Relaxed surfaces of PbMg5RhPd5 (I-4m2)

Miller indices refer to the conventional cell with roughly a = 4.5 Å, c = 19.1 Å. A slab's termination, or an adsorbate's site, needn't be the most stable one. Unless it was free, the lattice is the bulk crystal's, which may come from another functional.

A (001) slab (20 Mg, 4 Pb, 20 Pd and 4 Rh atoms), relaxed in r2SCAN:
48
Lattice="6.2307 0 0 0 6.2307 0 0 0 34.3854" pbc="T T F"
Pb 3.115 0 7.314
Mg 0 0 7.601
Pd 1.563 1.631 9.025
Pd 4.668 1.62 9.049
Pd 1.563 4.611 9.049
Pd 4.668 4.6 9.025
Mg 0 0 10.603
Mg 3.115 0 10.601
Mg 0 3.115 10.662
Mg 3.115 3.115 10.658
Pd 1.557 1.549 12.205
Rh 4.675 1.554 12.201
Rh 1.556 4.677 12.201
Pd 4.674 4.682 12.205
Mg 0 0 13.744
Mg 3.115 3.115 13.748
Mg 3.115 0 13.768
Mg 0 3.115 13.765
Pd 1.553 1.563 15.409
Pd 4.678 1.561 15.371
Pd 1.553 4.67 15.371
Pd 4.678 4.668 15.409
Pb 0 0 17.193
Mg 3.115 0 17.182
Mg 0 3.115 17.204
Pb 3.115 3.115 17.193
Pd 1.563 1.555 19.014
Pd 4.668 1.553 18.976
Pd 1.562 4.678 18.976
Pd 4.668 4.676 19.014
Mg 0 0 20.637
Mg 3.115 0 20.621
Mg 0 3.115 20.617
Mg 3.115 3.115 20.642
Rh 1.56 1.562 22.185
Pd 4.672 1.566 22.18
Pd 1.558 4.665 22.18
Rh 4.671 4.669 22.185
Mg 0 0 23.727
Mg 3.115 0 23.724
Mg 0 3.115 23.785
Mg 3.115 3.115 23.782
Pd 1.552 1.496 25.336
Pd 4.679 4.735 25.336
Pd 4.678 1.484 25.361
Pd 1.552 4.746 25.361
Mg 3.115 3.115 26.784
Pb 0 3.115 27.071

A (001) slab (10 Mg, 2 Pb, 10 Pd and 2 Rh atoms), relaxed in r2SCAN with the first 12 atoms held:
24
Lattice="4.4058 0 0 0 4.4058 0 0 0 32.5938" pbc="T T F"
Mg 0 0 11.978
Mg 2.203 2.203 11.957
Pd 2.203 0 13.61
Pd 0 2.203 13.58
Mg 0 0 15.401
Pb 2.203 2.203 15.401
Pd 2.203 0 17.222
Pd 0 2.203 17.193
Mg 0 0 18.824
Mg 2.203 2.203 18.845
Rh 2.203 0 20.392
Pd 0 2.203 20.392
Pd 2.203 0 7.388
Pd 0 2.203 7.403
Mg 0 0 8.847
Mg 2.203 2.203 8.845
Pd 2.203 0 10.416
Rh 0 2.203 10.414
Mg 2.203 2.203 21.942
Mg 0 0 21.968
Pd 2.203 0 23.585
Pd 0 2.203 23.603
Mg 2.203 2.203 25.112
Pb 0 0 25.583

A (116) slab (25 Mg, 5 Pb, 25 Pd and 5 Rh atoms), relaxed in r2SCAN:
60
Lattice="6.2307 0 0 0 13.6749 0 0 0 23.7319" pbc="T T F"
Pb 3.109 3.222 6.906
Mg 3.141 12.227 7.201
Mg 6.206 12.258 7.188
Mg 3.124 7.793 7.304
Mg 6.228 7.756 7.292
Mg 6.227 3.237 7.374
Pd 1.537 10.018 7.424
Pd 1.649 0.867 7.484
Pd 4.584 0.897 7.492
Pd 4.65 5.498 7.546
Rh 4.693 10.007 7.461
Pd 1.59 5.506 7.559
Rh 1.548 7.766 9.52
Pd 4.682 7.769 9.538
Mg 0 10.002 9.533
Mg 3.113 9.978 9.514
Pd 1.565 12.262 9.467
Pd 4.668 12.253 9.485
Pb 0.001 0.962 9.653
Mg 3.116 0.995 9.681
Pd 1.608 3.289 9.677
Pd 4.627 3.304 9.698
Mg 6.229 5.55 9.665
Mg 3.12 5.573 9.694
Pd 1.552 10.057 11.718
Pd 4.673 10.09 11.738
Mg 3.115 7.817 11.756
Mg 6.229 7.806 11.772
Pd 1.548 5.608 11.866
Rh 4.684 5.608 11.866
Mg 0.001 12.445 11.866
Pb 3.099 12.445 11.866
Pd 4.673 1.126 11.994
Pd 1.552 1.159 12.014
Mg 3.115 3.399 11.976
Mg 6.229 3.41 11.96
Mg 3.12 5.643 14.038
Pd 4.627 7.913 14.034
Mg 6.229 5.666 14.067
Pd 1.608 7.927 14.055
Mg 3.116 10.221 14.051
Pb 0.001 10.254 14.079
Mg 0 1.214 14.199
Mg 3.113 1.238 14.218
Pd 4.682 3.447 14.194
Rh 1.548 3.45 14.212
Pd 4.668 12.638 14.247
Pd 1.565 12.629 14.265
Pd 1.59 5.71 16.173
Pd 4.65 5.718 16.186
Pd 1.649 10.349 16.248
Pd 4.584 10.319 16.24
Pd 1.537 1.198 16.308
Rh 4.693 1.209 16.271
Mg 3.124 3.423 16.428
Mg 6.228 3.46 16.44
Mg 6.227 7.979 16.358
Mg 6.206 12.633 16.544
Mg 3.141 12.664 16.531
Pb 3.109 7.994 16.826

A (116) slab (20 Mg, 4 Pb, 20 Pd and 4 Rh atoms), relaxed in RPBE:
48
Lattice="6.3567 0 0 0 13.9809 0 0 0 21.6257" pbc="T T F"
Pb 3.168 3.38 6.805
Mg 3.203 12.582 7.227
Mg 6.332 12.594 7.196
Mg 6.351 3.393 7.348
Pd 1.669 0.963 7.448
Pd 4.682 0.996 7.449
Mg 6.354 8.038 7.357
Mg 3.188 8.07 7.366
Pd 4.752 5.717 7.54
Pd 1.575 10.331 7.505
Pd 1.612 5.733 7.562
Rh 4.782 10.328 7.555
Pd 1.577 12.629 9.502
Pd 4.78 12.604 9.525
Pd 1.65 3.434 9.627
Rh 1.589 8.013 9.607
Pd 4.771 8.012 9.625
Mg 3.18 1.079 9.697
Pb 6.349 1.063 9.707
Pd 4.711 3.454 9.662
Mg 6.354 5.743 9.74
Mg 0.003 10.292 9.676
Mg 3.176 10.274 9.682
Mg 3.185 5.766 9.756
Mg 3.181 3.471 11.95
Mg 6.354 3.489 11.944
Mg 0.007 7.997 11.87
Mg 3.176 8.02 11.886
Mg 0.002 12.684 11.929
Pb 3.171 12.7 11.918
Pd 1.593 5.751 12
Rh 4.768 5.75 12.019
Pd 1.533 10.309 11.963
Pd 4.829 10.329 11.998
Pd 4.756 1.134 12.123
Pd 1.602 1.159 12.101
Rh 1.603 3.435 14.071
Pd 4.754 3.432 14.121
Pd 1.573 8.046 14.086
Pd 4.791 8.03 14.064
Pd 1.504 12.767 14.176
Pd 4.848 12.8 14.178
Mg 0.01 5.693 14.259
Mg 3.176 5.725 14.269
Mg 3.173 10.37 14.278
Mg 0.025 1.181 14.399
Mg 3.154 1.169 14.429
Pb 6.346 10.382 14.821

A (116) slab with H added as an adsorbate (1 H, 20 Mg, 4 Pb, 20 Pd and 4 Rh atoms), relaxed in RPBE with the first 24 atoms held:
49
Lattice="6.3567 0 0 0 13.9809 0 0 0 21.6257" pbc="T T F"
Pb 3.168 3.38 5.555
Mg 6.332 12.594 5.946
Mg 3.203 12.582 5.977
Mg 6.351 3.393 6.098
Mg 6.354 8.038 6.107
Mg 3.188 8.07 6.116
Pd 1.669 0.963 6.198
Pd 4.682 0.996 6.199
Pd 1.612 5.733 6.312
Pd 4.752 5.717 6.29
Pd 1.575 10.331 6.255
Rh 4.782 10.328 6.305
Pd 1.577 12.629 8.252
Pd 4.78 12.604 8.275
Mg 3.18 1.079 8.447
Pd 1.65 3.434 8.377
Pd 4.711 3.454 8.412
Rh 1.589 8.013 8.357
Pd 4.771 8.012 8.375
Mg 0.003 10.292 8.426
Mg 3.176 10.274 8.432
Pb 6.349 1.063 8.457
Mg 6.354 5.743 8.49
Mg 3.185 5.766 8.506
Mg 0.006 7.945 10.632
Mg 3.177 7.964 10.638
Mg 3.193 3.427 10.683
Mg 6.351 3.436 10.679
Pd 1.591 5.698 10.738
Pd 1.533 10.256 10.706
Pd 4.824 10.264 10.744
Pb 3.171 12.633 10.669
Mg 6.354 12.636 10.671
Pd 1.609 1.108 10.842
Rh 4.772 5.684 10.784
Pd 4.752 1.058 10.858
Rh 1.613 3.275 12.835
Pd 1.586 7.918 12.826
Pd 4.777 7.859 12.826
Pd 4.761 3.271 12.85
Pd 1.5 12.62 12.915
Pd 4.843 12.666 12.923
Mg 0.034 5.528 13.034
Mg 3.158 5.56 13.042
Mg 3.175 10.241 13.024
Mg 0.028 1.037 13.15
Mg 3.153 1.02 13.188
Pb 6.336 10.232 13.511
H 1.633 4.347 14.106

A (116) slab with H added as an adsorbate (1 H, 20 Mg, 4 Pb, 20 Pd and 4 Rh atoms), relaxed in RPBE with the first 24 atoms held:
49
Lattice="6.3567 0 0 0 13.9809 0 0 0 21.6257" pbc="T T F"
Pb 3.168 3.38 5.555
Mg 6.332 12.594 5.946
Mg 3.203 12.582 5.977
Mg 6.351 3.393 6.098
Mg 6.354 8.038 6.107
Mg 3.188 8.07 6.116
Pd 1.669 0.963 6.198
Pd 4.682 0.996 6.199
Pd 1.612 5.733 6.312
Pd 4.752 5.717 6.29
Pd 1.575 10.331 6.255
Rh 4.782 10.328 6.305
Pd 1.577 12.629 8.252
Pd 4.78 12.604 8.275
Mg 3.18 1.079 8.447
Pd 1.65 3.434 8.377
Pd 4.711 3.454 8.412
Rh 1.589 8.013 8.357
Pd 4.771 8.012 8.375
Mg 0.003 10.292 8.426
Mg 3.176 10.274 8.432
Pb 6.349 1.063 8.457
Mg 6.354 5.743 8.49
Mg 3.185 5.766 8.506
Mg 0.005 7.977 10.621
Mg 3.175 8.005 10.636
Mg 3.185 3.446 10.686
Mg 0.004 3.468 10.706
Pd 1.532 10.287 10.711
Pd 4.824 10.306 10.741
Mg 0 12.663 10.668
Pb 3.169 12.668 10.664
Pd 1.598 1.122 10.833
Pd 1.592 5.726 10.751
Rh 4.764 5.725 10.766
Pd 4.76 1.101 10.859
Pd 1.574 7.999 12.834
Pd 4.787 7.979 12.815
Rh 1.603 3.39 12.903
Pd 4.733 3.385 12.922
Pd 1.498 12.719 12.91
Pd 4.853 12.758 12.914
Mg 0.011 5.665 13.017
Mg 3.173 5.705 13.03
Mg 3.172 10.329 13.026
Mg 0.031 1.117 13.142
Mg 3.152 1.089 13.175
Pb 6.342 10.329 13.52
H 0.074 3.374 13.724
